Relaxed surfaces of Nb2C (P-3m1)

Miller indices refer to the conventional cell with roughly a = 3.1 Å, c = 5.0 Å. A slab's termination, or an adsorbate's site, needn't be the most stable one. Unless it was free, the lattice is the bulk crystal's, which may come from another functional.

A (0001) slab with H added as an adsorbate (C6HNb12), relaxed in RPBE with the first 9 atoms held:
19
Lattice="0 5.4586 0 -4.7273 2.7293 0 0 0 22.2896" pbc="T T F"
Nb -1.576 0.91 6.184
Nb -3.152 3.639 6.184
Nb 0 3.639 6.184
C 0 0 7.378
C -1.576 2.729 7.378
C -3.152 5.459 7.378
Nb -3.152 1.82 8.617
Nb 0 1.82 8.617
Nb -1.576 4.549 8.617
Nb -1.576 0.91 11.159
Nb -3.151 3.639 11.184
Nb 0 3.639 11.184
C -0.015 0.008 12.404
C -1.576 2.712 12.404
C -3.137 5.467 12.404
Nb -3.145 1.816 13.605
Nb -0.007 1.816 13.606
Nb -1.576 4.556 13.606
H -1.578 0.911 14.619

A (0001) slab with H added as an adsorbate (C6HNb12), relaxed in RPBE with the first 9 atoms held:
19
Lattice="0 5.4586 0 -4.7273 2.7293 0 0 0 22.2896" pbc="T T F"
Nb -1.576 0.91 6.184
Nb -3.152 3.639 6.184
Nb 0 3.639 6.184
C 0 0 7.378
C -1.576 2.729 7.378
C -3.152 5.459 7.378
Nb -3.152 1.82 8.617
Nb 0 1.82 8.617
Nb -1.576 4.549 8.617
Nb -1.588 0.917 11.165
Nb -3.139 3.646 11.165
Nb 0 3.625 11.165
C 0 0 12.329
C -1.576 2.729 12.431
C -3.152 5.459 12.431
Nb -3.19 1.842 13.608
Nb 0 1.776 13.608
Nb -1.538 4.571 13.608
H 0 0 14.759
